Relaxed structures from a DFT study of gaseous SiH(NHtBu); name: (tert-butylamido)hydridosilicon

They can include metastable forms and fragments. An ion may have rearranged or come apart. Learned potentials proposed many of the starting structures.

The neutral form of SiH(NHtBu) (4 C, 11 H, 1 N and 1 Si atoms, singlet), relaxed in ωB97X-D3(BJ):
17
pbc="F F F"
Si -2.036 -0.255 1.8
H -2.176 -1.634 2.449
C 0.006 -0.625 -1.48
C 0.101 0.049 -0.104
C -0.435 1.478 -0.186
C 1.561 0.065 0.372
N -0.696 -0.733 0.857
H 0.615 -0.088 -2.225
H -1.039 -0.642 -1.828
H 0.369 -1.665 -1.432
H 0.163 2.058 -0.905
H -1.485 1.493 -0.518
H -0.385 1.981 0.792
H 1.638 0.546 1.359
H 2.2 0.616 -0.337
H 1.956 -0.96 0.458
H -0.356 -1.683 0.928

The cation of SiH(NHtBu) (4 C, 11 H, 1 N and 1 Si atoms, charge +1, doublet), relaxed in ωB97X-D3(BJ):
17
pbc="F F F"
Si -1.149 -2.224 0.603
H -1.677 -2.996 1.77
C -0.051 -0.497 -1.416
C 0.093 0.178 -0.053
C -0.701 1.484 0.009
C 1.564 0.397 0.308
N -0.492 -0.765 0.951
H 0.359 0.14 -2.213
H -1.114 -0.675 -1.667
H 0.505 -1.452 -1.454
H -0.288 2.204 -0.712
H -1.762 1.319 -0.235
H -0.637 1.939 1.01
H 1.663 0.835 1.314
H 2.022 1.095 -0.408
H 2.127 -0.548 0.279
H -0.46 -0.434 1.914

The anion of SiH(NHtBu) (4 C, 11 H, 1 N and 1 Si atoms, charge -1, doublet), relaxed in ωB97X-D3(BJ):
17
pbc="F F F"
Si -2.385 -0.558 1.279
H -2.357 -1.801 2.199
C -0.08 -0.634 -1.391
C 0.135 0.072 -0.035
C -0.364 1.519 -0.138
C 1.638 0.084 0.293
N -0.581 -0.604 1.039
H 0.438 -0.116 -2.219
H -1.158 -0.681 -1.609
H 0.296 -1.671 -1.342
H 0.176 2.066 -0.932
H -1.442 1.538 -0.361
H -0.218 2.039 0.822
H 1.811 0.601 1.251
H 2.225 0.588 -0.496
H 2.018 -0.948 0.391
H -0.151 -1.494 1.25
